Relaxed structures from a DFT study of In on Al's site at the threading mixed (a+c) dislocation in AlN (P63mc)

They can include metastable forms and reference structures, such as a clean host or a free molecule. Learned potentials proposed many of the starting structures, and made any amorphous part.

The defect in the dipole's cell (Al335InN336), relaxed in r2SCAN:
672
Lattice="18.421 -18.8895 1.8583 18.7425 18.8895 -2.6399 0 0 9.9566" pbc="T T T"
N 22.891 11.658 -1.552
N 16.717 11.721 -1.48
Al 27.489 7.234 -1.405
N 19.83 11.698 -1.435
N 15.401 14.445 -1.419
Al 25.937 9.854 -1.271
N 18.475 14.425 -1.257
N 21.556 14.379 -1.289
Al 13.497 9.941 -1.155
Al 24.433 7.21 -1.08
Al 26.067 4.583 -1.041
Al 15.111 7.202 -1.002
Al 22.873 9.874 -1.004
Al 24.459 12.521 -1.024
N 20.387 17.102 -0.983
N 17.301 17.165 -0.973
Al 18.261 7.211 -0.887
Al 21.367 7.203 -0.912
Al 16.659 9.91 -0.946
Al 19.785 9.896 -0.898
Al 15.16 12.642 -0.947
Al 27.883 2.034 -0.767
Al 16.835 4.513 -0.798
Al 19.959 4.517 -0.768
Al 23.036 4.521 -0.84
Al 18.3 12.603 -0.806
Al 21.403 12.572 -0.83
Al 31.389 1.269 -0.69
Al 24.843 1.852 -0.668
Al 34.492 0.997 -0.641
Al 18.682 1.818 -0.576
Al 21.768 1.819 -0.598
Al 16.954 15.335 -0.615
Al 20.068 15.287 -0.585
Al 29.571 -0.482 -0.516
Al 23.586 -0.878 -0.375
Al 26.653 -0.797 -0.379
N 31.869 4.671 -0.296
Al 18.902 18.014 -0.282
Al 25.432 -3.564 -0.101
Al 9.44 0.45 -0.073
Al 33.416 3.712 -0.092
N 7.097 4.413 -0.015
Al 28.572 -3.457 0.09
Al 6.55 0.776 0.052
Al 3.493 0.867 0.058
Al 27.174 -6.251 0.188
Al 13.179 -3.685 0.236
N 29.002 4.624 0.345
N 8.838 7.099 0.305
Al 5.431 3.536 0.387
Al 30.312 -6.169 0.53
N 10.376 4.268 0.481
N 27.444 7.244 0.474
N 10.408 9.918 0.46
N 8.716 -4.67 0.631
Al 8.621 3.431 0.602
N 25.899 9.878 0.614
Al 11.768 -6.376 0.71
Al 7.197 6.205 0.702
N 11.967 7.115 0.654
N 7.17 -7.278 0.789
Al 30.571 3.828 0.756
N 26.054 4.56 0.84
N 24.414 7.211 0.807
N 13.522 9.947 0.762
In 31.967 -3.487 0.947
N 32.656 -1.433 0.904
Al 29.024 6.389 0.892
N 15.127 7.192 0.911
N 22.849 9.889 0.888
N 24.411 12.559 0.863
Al 10.256 -9.023 0.979
Al 10.271 -3.881 0.999
N 13.68 4.409 0.964
Al 10.365 6.122 1.044
N 18.269 7.207 1.017
N 21.365 7.201 0.983
Al 27.473 9.002 1.041
N 16.663 9.924 0.961
N 19.778 9.905 1.002
N 15.157 12.683 0.968
N 27.928 1.956 1.118
N 16.856 4.493 1.11
N 19.975 4.504 1.132
N 23.045 4.507 1.053
N 18.286 12.623 1.097
N 21.371 12.598 1.066
Al 8.743 -6.418 1.201
N 5.818 -4.577 1.161
N 31.39 1.467 1.205
N 24.869 1.824 1.231
Al 11.94 8.972 1.196
N 34.5 1.062 1.266
N 12.503 1.608 1.33
N 15.608 1.76 1.316
N 18.704 1.799 1.327
N 21.791 1.801 1.303
Al 25.983 6.347 1.312
N 20.019 15.323 1.315
N 16.916 15.366 1.295
N 29.563 -0.516 1.357
Al 27.624 3.748 1.396
Al 13.558 6.256 1.418
Al 24.407 8.985 1.37
Al 13.527 11.784 1.355
N 7.792 -1.972 1.496
N 20.527 -0.909 1.538
N 23.609 -0.9 1.525
N 26.67 -0.833 1.515
Al 12.163 3.436 1.542
Al 22.928 6.306 1.545
Al 15.077 9.021 1.458
Al 22.907 11.653 1.536
N 4.723 -1.836 1.599
N 11.32 -1.335 1.633
N 14.354 -0.998 1.637
N 17.442 -0.921 1.572
Al 34.277 -0.771 1.62
Al 24.616 3.634 1.646
Al 16.715 6.313 1.597
Al 19.84 6.311 1.634
Al 18.222 9.012 1.579
Al 21.331 8.99 1.551
Al 16.694 11.729 1.588
Al 19.826 11.688 1.644
N 18.858 18.056 1.615
N 22.325 -14.388 1.711
N 19.209 -14.336 1.727
Al 7.38 -3.752 1.725
N 22.345 -3.618 1.74
Al 15.323 3.58 1.719
Al 15.277 14.471 1.705
N 19.246 -3.615 1.759
N 25.473 -3.59 1.807
Al 31.324 -0.443 1.759
N 9.414 0.482 1.79
Al 18.452 3.612 1.777
Al 21.551 3.611 1.755
N 33.389 3.805 1.78
Al 18.444 14.396 1.813
Al 21.54 14.357 1.794
Al 18.838 -17.976 1.941
N 16.155 -14.266 1.887
N 20.935 -11.685 1.874
N 24.082 -11.736 1.933
N 22.552 -9.019 1.938
N 20.941 -6.317 1.881
N 24.067 -6.32 1.92
N 16.176 -3.636 1.868
N 6.559 0.816 1.942
Al 23.374 0.918 1.944
Al 26.47 0.999 1.885
Al 29.553 1.393 1.921
N 17.838 -11.643 1.975
N 19.433 -8.991 1.963
N 17.845 -6.309 1.966
Al 4.39 -3.646 1.974
N 28.652 -3.458 1.99
Al 14.129 0.831 2.012
N 3.511 0.897 1.957
Al 17.2 0.896 1.994
Al 20.284 0.905 1.979
Al 33.035 2.029 2.032
N 16.344 -8.98 2.135
N 25.697 -9.026 2.06
N 27.218 -6.257 2.098
N 13.154 -3.761 2.103
Al 17.286 17.128 2.1
Al 20.361 17.074 2.093
Al 20.733 -15.296 2.212
N 14.78 -6.343 2.188
Al 19.021 -1.803 2.213
Al 22.105 -1.8 2.19
Al 25.199 -1.76 2.203
Al 28.299 -1.623 2.2
Al 11.173 0.519 2.177
Al 17.666 -15.254 2.295
N 14.769 -11.609 2.253
Al 15.949 -1.826 2.286
Al 9.485 -1.49 2.332
Al 6.341 -1.02 2.276
Al 3.239 -0.925 2.329
N 5.453 3.571 2.294
Al 22.475 -12.617 2.426
Al 20.816 -4.507 2.383
Al 23.934 -4.497 2.406
Al 12.9 -1.971 2.396
Al 19.376 -12.579 2.453
Al 20.985 -9.902 2.515
N 13.268 -8.975 2.452
Al 19.407 -7.199 2.529
Al 22.508 -7.211 2.499
N 30.411 -6.117 2.467
Al 17.743 -4.506 2.458
Al 27.117 -4.406 2.549
N 8.636 3.435 2.492
N 30.418 3.725 2.533
Al 16.32 -12.533 2.645
Al 17.903 -9.877 2.622
Al 24.107 -9.93 2.559
Al 25.648 -7.194 2.604
N 11.716 -6.345 2.589
Al 8.191 1.591 2.648
N 7.224 6.223 2.611
N 11.728 -11.6 2.673
Al 16.346 -7.203 2.696
Al 14.72 -4.553 2.656
Al 5.109 1.741 2.653
Al 2.027 1.803 2.656
Al 27.246 -9.948 2.753
N 10.145 -3.664 2.769
Al 31.96 4.624 2.824
N 28.957 6.367 2.773
Al 14.841 -9.856 2.884
N 10.206 -8.999 2.859
Al 28.796 -7.119 2.864
N 27.423 8.982 2.925
Al 13.295 -12.49 3.044
Al 13.297 -7.21 3.013
Al 7.1 4.373 3.048
N 10.419 6.122 2.966
N 8.688 -6.365 3.08
Al 11.704 -4.557 3.104
N 32.162 -3.405 3.128
N 11.974 8.957 3.113
Al 30.461 -4.317 3.172
N 25.928 6.314 3.198
Al 11.789 -9.857 3.27
N 27.522 3.675 3.262
N 13.585 6.24 3.328
N 24.369 8.968 3.259
N 13.547 11.786 3.271
N 12.143 3.447 3.434
N 22.888 6.281 3.44
Al 8.807 7.083 3.365
N 15.095 9.017 3.368
N 21.312 8.983 3.447
N 22.891 11.658 3.426
Al 10.263 -7.251 3.451
N 34.232 -0.748 3.508
N 24.551 3.592 3.538
Al 29.087 4.627 3.456
N 16.711 6.299 3.502
N 19.816 6.293 3.534
N 18.221 9.01 3.482
Al 10.377 9.9 3.52
N 16.709 11.741 3.496
N 19.829 11.699 3.544
N 7.281 -3.668 3.591
N 31.304 -0.493 3.627
N 15.302 3.559 3.625
Al 10.42 4.293 3.565
Al 27.486 7.238 3.573
N 15.32 14.505 3.627
Al 8.834 -4.628 3.748
N 18.419 3.587 3.681
N 21.503 3.579 3.654
Al 11.949 7.122 3.714
Al 25.936 9.855 3.707
N 18.472 14.422 3.717
N 21.555 14.378 3.689
N 18.852 -17.942 3.842
N 23.326 0.879 3.845
N 26.426 0.952 3.788
N 29.523 1.329 3.807
Al 13.5 9.938 3.826
Al 7.218 -7.261 3.886
N 4.323 -3.6 3.866
N 14.103 0.797 3.907
N 17.164 0.862 3.893
N 20.242 0.872 3.88
N 33.024 2.065 3.911
Al 26.066 4.582 3.939
Al 24.433 7.211 3.898
Al 32.632 -1.635 3.979
Al 13.656 4.45 4.026
Al 15.112 7.202 3.977
Al 16.656 9.919 4.029
Al 22.872 9.874 3.974
Al 24.458 12.521 3.954
Al 15.143 12.652 4.036
N 20.387 17.101 3.995
N 17.307 17.163 4.001
N 20.749 -15.268 4.115
N 18.98 -1.836 4.112
N 22.068 -1.833 4.091
N 25.166 -1.8 4.105
N 28.26 -1.689 4.1
N 11.155 0.55 4.052
Al 23.036 4.521 4.139
Al 18.26 7.213 4.091
Al 21.366 7.203 4.066
Al 19.785 9.897 4.081
Al 21.403 12.572 4.148
N 17.671 -15.216 4.19
N 15.909 -1.865 4.182
N 9.428 -1.384 4.234
N 6.284 -0.966 4.178
N 3.186 -0.879 4.229
Al 27.883 2.037 4.217
Al 16.836 4.514 4.181
Al 19.959 4.518 4.21
Al 18.299 12.604 4.174
N 19.375 -12.557 4.349
N 22.488 -12.594 4.328
Al 5.831 -4.6 4.259
N 20.787 -4.529 4.282
N 23.918 -4.52 4.313
N 12.881 -2.025 4.275
Al 34.488 0.997 4.329
Al 31.396 1.272 4.31
Al 24.844 1.851 4.31
N 20.98 -9.893 4.415
N 19.383 -7.207 4.425
N 22.5 -7.218 4.403
N 17.701 -4.534 4.351
Al 12.504 1.673 4.4
Al 15.592 1.79 4.39
Al 18.682 1.818 4.403
Al 21.769 1.819 4.38
Al 16.969 15.343 4.365
Al 20.068 15.286 4.393
N 16.305 -12.504 4.531
N 17.882 -9.868 4.514
N 24.117 -9.925 4.466
N 25.657 -7.209 4.516
N 14.659 -4.588 4.54
N 27.107 -4.447 4.468
Al 29.576 -0.483 4.459
N 8.14 1.654 4.539
Al 17.373 -17.025 4.573
N 16.305 -7.214 4.585
Al 7.739 -2.046 4.595
Al 17.425 -0.896 4.65
Al 20.507 -0.89 4.615
Al 23.589 -0.878 4.603
Al 26.662 -0.803 4.597
N 1.984 1.845 4.555
N 5.069 1.788 4.553
N 27.272 -9.961 4.668
Al 4.692 -1.869 4.677
Al 11.29 -1.215 4.728
Al 14.341 -0.955 4.713
N 31.881 4.689 4.689
Al 18.904 18.014 4.698
Al 19.248 -14.368 4.81
Al 22.346 -14.417 4.785
N 14.804 -9.856 4.769
N 28.825 -7.151 4.777
Al 19.233 -3.597 4.838
Al 22.325 -3.599 4.814
N 13.253 -12.49 4.922
N 13.241 -7.235 4.897
Al 25.449 -3.564 4.873
Al 9.44 0.45 4.906
Al 33.418 3.715 4.89
Al 16.216 -14.301 4.981
Al 20.949 -11.697 4.953
Al 24.076 -11.749 5.001
Al 19.444 -8.988 5.044
Al 22.546 -9.016 5.013
Al 17.851 -6.295 5.049
Al 20.934 -6.304 4.959
Al 24.048 -6.306 4.993
N 11.621 -4.635 4.972
N 30.34 -4.324 5.023
Al 16.176 -3.609 4.953
Al 6.55 0.775 5.03
Al 3.493 0.867 5.036
N 7.096 4.412 4.963
Al 17.874 -11.655 5.062
Al 25.675 -9.029 5.127
Al 28.622 -3.461 5.106
N 11.742 -9.875 5.151
Al 16.373 -8.976 5.224
Al 27.187 -6.25 5.165
Al 13.18 -3.684 5.214
Al 14.826 -11.624 5.344
N 10.205 -7.28 5.33
Al 14.801 -6.321 5.282
N 28.98 4.647 5.316
N 8.836 7.095 5.282
Al 5.431 3.535 5.365
N 10.403 9.905 5.435
Al 13.312 -8.984 5.547
Al 30.348 -6.168 5.533
N 10.376 4.266 5.459
N 27.439 7.251 5.454
N 8.716 -4.669 5.609
Al 8.621 3.43 5.58
N 11.966 7.112 5.632
N 25.897 9.881 5.592
Al 11.767 -6.375 5.688
Al 30.555 3.885 5.712
Al 7.196 6.204 5.68
N 13.52 9.94 5.743
Al 11.786 -11.622 5.772
N 7.17 -7.277 5.767
N 26.053 4.56 5.819
N 24.413 7.211 5.785
N 24.41 12.56 5.841
N 32.639 -1.574 5.893
N 13.68 4.408 5.943
Al 29.018 6.404 5.874
N 15.127 7.189 5.89
N 16.665 9.919 5.936
N 22.849 9.889 5.866
N 15.156 12.657 5.939
Al 10.255 -9.021 5.956
Al 10.271 -3.881 5.977
N 23.045 4.507 6.031
Al 10.364 6.12 6.022
N 18.27 7.205 5.994
N 21.365 7.201 5.962
Al 27.471 9.008 6.021
N 19.778 9.905 5.98
N 21.371 12.598 6.044
N 5.818 -4.577 6.14
Al 32.271 -3.394 6.101
N 27.933 1.958 6.099
N 16.856 4.493 6.089
N 19.975 4.504 6.11
N 18.284 12.623 6.078
Al 8.742 -6.418 6.179
N 34.498 1.046 6.232
N 31.421 1.392 6.205
N 24.87 1.824 6.209
Al 11.937 8.967 6.174
N 29.552 -0.532 6.33
N 12.503 1.608 6.308
N 15.608 1.76 6.294
N 18.704 1.799 6.305
N 21.792 1.801 6.281
Al 25.981 6.348 6.29
Al 24.407 8.986 6.348
Al 13.515 11.78 6.333
N 20.019 15.322 6.293
N 16.925 15.372 6.26
Al 27.624 3.75 6.378
Al 13.557 6.255 6.396
Al 15.077 9.019 6.435
N 17.329 -16.987 6.469
N 7.792 -1.972 6.474
N 20.527 -0.909 6.516
N 23.607 -0.9 6.502
N 26.668 -0.837 6.492
Al 12.162 3.436 6.52
Al 22.928 6.306 6.523
Al 21.331 8.99 6.529
Al 22.907 11.653 6.514
N 4.723 -1.837 6.577
N 11.32 -1.335 6.611
N 14.354 -0.998 6.615
N 17.441 -0.921 6.55
Al 34.271 -0.787 6.57
Al 24.615 3.634 6.624
Al 16.715 6.312 6.575
Al 19.84 6.31 6.613
Al 18.222 9.01 6.557
Al 16.694 11.719 6.568
Al 19.826 11.688 6.623
Al 15.291 14.446 6.644
N 18.86 18.056 6.595
N 22.325 -14.388 6.689
N 19.21 -14.336 6.705
Al 7.38 -3.752 6.703
N 19.246 -3.615 6.737
N 22.344 -3.618 6.718
Al 31.314 -0.504 6.725
Al 15.323 3.58 6.697
Al 21.55 3.611 6.734
N 16.176 -3.636 6.846
N 25.47 -3.592 6.78
N 9.414 0.482 6.768
Al 18.452 3.612 6.756
N 33.392 3.787 6.76
Al 18.444 14.397 6.796
Al 21.54 14.357 6.773
Al 18.837 -17.976 6.919
N 16.157 -14.264 6.866
N 20.935 -11.685 6.853
N 24.081 -11.737 6.911
N 19.433 -8.99 6.941
N 22.551 -9.019 6.917
N 17.845 -6.308 6.944
N 20.941 -6.317 6.859
N 24.065 -6.321 6.898
N 6.559 0.816 6.92
N 3.511 0.896 6.935
Al 23.374 0.918 6.922
Al 26.473 0.998 6.861
Al 29.572 1.385 6.89
N 17.839 -11.642 6.954
N 25.694 -9.03 7.038
Al 4.389 -3.646 6.953
N 28.643 -3.472 7.004
Al 14.129 0.831 6.99
Al 17.2 0.896 6.972
Al 20.284 0.905 6.957
Al 33.04 2.007 7.008
N 16.346 -8.978 7.113
N 27.213 -6.265 7.075
N 13.154 -3.761 7.081
Al 17.29 17.126 7.078
Al 20.363 17.073 7.071
Al 20.732 -15.296 7.191
N 14.772 -11.603 7.23
N 14.78 -6.342 7.166
Al 19.02 -1.803 7.191
Al 22.104 -1.8 7.168
Al 25.194 -1.762 7.18
Al 28.288 -1.621 7.185
Al 11.173 0.519 7.155
Al 17.666 -15.253 7.273
Al 15.949 -1.826 7.264
Al 9.485 -1.49 7.31
Al 6.341 -1.02 7.254
Al 3.239 -0.925 7.307
N 5.453 3.571 7.272
Al 19.376 -12.579 7.431
Al 22.475 -12.618 7.404
N 13.269 -8.973 7.431
N 30.391 -6.171 7.437
Al 17.742 -4.506 7.436
Al 20.815 -4.507 7.36
Al 23.93 -4.497 7.383
Al 12.9 -1.971 7.375
Al 20.985 -9.902 7.493
Al 24.105 -9.932 7.537
Al 19.407 -7.199 7.507
Al 22.507 -7.212 7.477
Al 27.09 -4.418 7.528
N 8.636 3.435 7.47
N 30.42 3.706 7.481
Al 16.321 -12.531 7.623
Al 17.903 -9.877 7.601
Al 25.643 -7.199 7.581
N 11.716 -6.344 7.567
Al 14.72 -4.552 7.634
Al 8.191 1.591 7.627
Al 5.109 1.741 7.632
Al 2.027 1.802 7.634
N 7.223 6.222 7.589
N 11.727 -11.596 7.652
Al 27.243 -9.955 7.73
Al 16.347 -7.202 7.675
N 10.145 -3.663 7.747
N 10.205 -8.997 7.837
Al 28.786 -7.138 7.84
Al 31.962 4.608 7.795
N 28.961 6.359 7.755
Al 14.843 -9.852 7.862
Al 30.357 -4.313 7.949
N 10.419 6.122 7.944
N 27.425 8.98 7.905
Al 13.3 -12.476 8.025
Al 13.298 -7.209 7.991
N 32.157 -3.449 7.98
Al 7.099 4.372 8.026
N 8.688 -6.364 8.059
Al 11.704 -4.556 8.082
N 11.97 8.957 8.091
Al 11.789 -9.853 8.248
N 27.527 3.677 8.243
N 25.929 6.315 8.176
N 24.37 8.968 8.237
N 13.584 6.24 8.307
Al 8.806 7.082 8.344
N 15.093 9.017 8.346
N 13.533 11.795 8.254
Al 10.263 -7.249 8.429
N 12.143 3.446 8.412
Al 29.102 4.613 8.44
N 22.889 6.281 8.418
N 21.313 8.983 8.425
N 34.248 -0.742 8.46
N 24.552 3.593 8.516
Al 10.42 4.293 8.544
N 16.711 6.298 8.481
N 19.817 6.292 8.513
N 18.223 9.005 8.46
Al 10.371 9.895 8.501
N 7.281 -3.667 8.569
N 31.29 -0.513 8.592
N 15.302 3.559 8.603
N 21.504 3.579 8.633
Al 8.834 -4.628 8.726
N 18.419 3.587 8.66
Al 11.949 7.122 8.693
N 18.853 -17.944 8.821
N 4.323 -3.6 8.844
N 23.325 0.879 8.823
N 26.423 0.952 8.764
N 29.52 1.323 8.776
Al 7.217 -7.259 8.865
N 14.102 0.797 8.885
N 17.164 0.862 8.871
N 20.241 0.872 8.858
N 33.026 2.053 8.888
Al 32.665 -1.576 8.969
N 11.155 0.55 9.031
Al 13.656 4.45 9.004
N 20.749 -15.268 9.093
N 18.979 -1.836 9.091
N 22.065 -1.833 9.069
N 25.161 -1.8 9.082
N 28.249 -1.681 9.081
N 17.67 -15.222 9.168
Al 5.831 -4.599 9.237
N 15.908 -1.865 9.16
N 9.428 -1.384 9.213
N 6.284 -0.966 9.156
N 3.186 -0.879 9.207
N 19.374 -12.559 9.327
N 22.487 -12.595 9.306
N 17.699 -4.534 9.33
N 20.784 -4.529 9.26
N 23.907 -4.521 9.29
N 12.881 -2.026 9.254
N 20.979 -9.894 9.393
N 24.115 -9.927 9.444
N 19.381 -7.207 9.403
N 22.497 -7.22 9.381
N 27.068 -4.455 9.438
Al 12.504 1.673 9.378
Al 15.592 1.79 9.369
Al 17.369 -17.033 9.548
N 16.304 -12.509 9.509
N 17.881 -9.87 9.493
N 25.649 -7.213 9.494
N 14.659 -4.588 9.519
N 8.141 1.655 9.518
N 1.984 1.846 9.533
N 5.069 1.788 9.531
N 27.268 -9.965 9.647
N 16.304 -7.215 9.564
Al 7.739 -2.046 9.573
Al 17.425 -0.896 9.628
Al 20.505 -0.89 9.593
N 14.803 -9.86 9.748
Al 4.693 -1.869 9.655
Al 11.29 -1.215 9.706
Al 14.34 -0.956 9.691
Al 19.247 -14.37 9.788
Al 22.345 -14.417 9.763
N 28.804 -7.165 9.758
N 30.214 -4.375 9.821
Al 19.231 -3.597 9.817
Al 22.32 -3.599 9.793
N 13.254 -12.499 9.902
Al 20.949 -11.698 9.931
N 13.241 -7.237 9.876
Al 20.932 -6.304 9.937
Al 16.175 -3.609 9.931
Al 16.215 -14.306 9.958
Al 17.873 -11.657 10.04
Al 24.075 -11.75 9.98
Al 19.443 -8.989 10.023
Al 22.545 -9.017 9.991
Al 17.85 -6.295 10.028
Al 24.044 -6.307 9.971
N 11.621 -4.636 9.95
N 11.742 -9.878 10.129
Al 25.672 -9.031 10.105
Al 16.372 -8.977 10.202
Al 14.826 -11.629 10.325
N 10.205 -7.281 10.309
Al 14.801 -6.322 10.261
Al 13.312 -8.986 10.525
Al 11.789 -11.626 10.752
N 17.329 -16.989 11.446
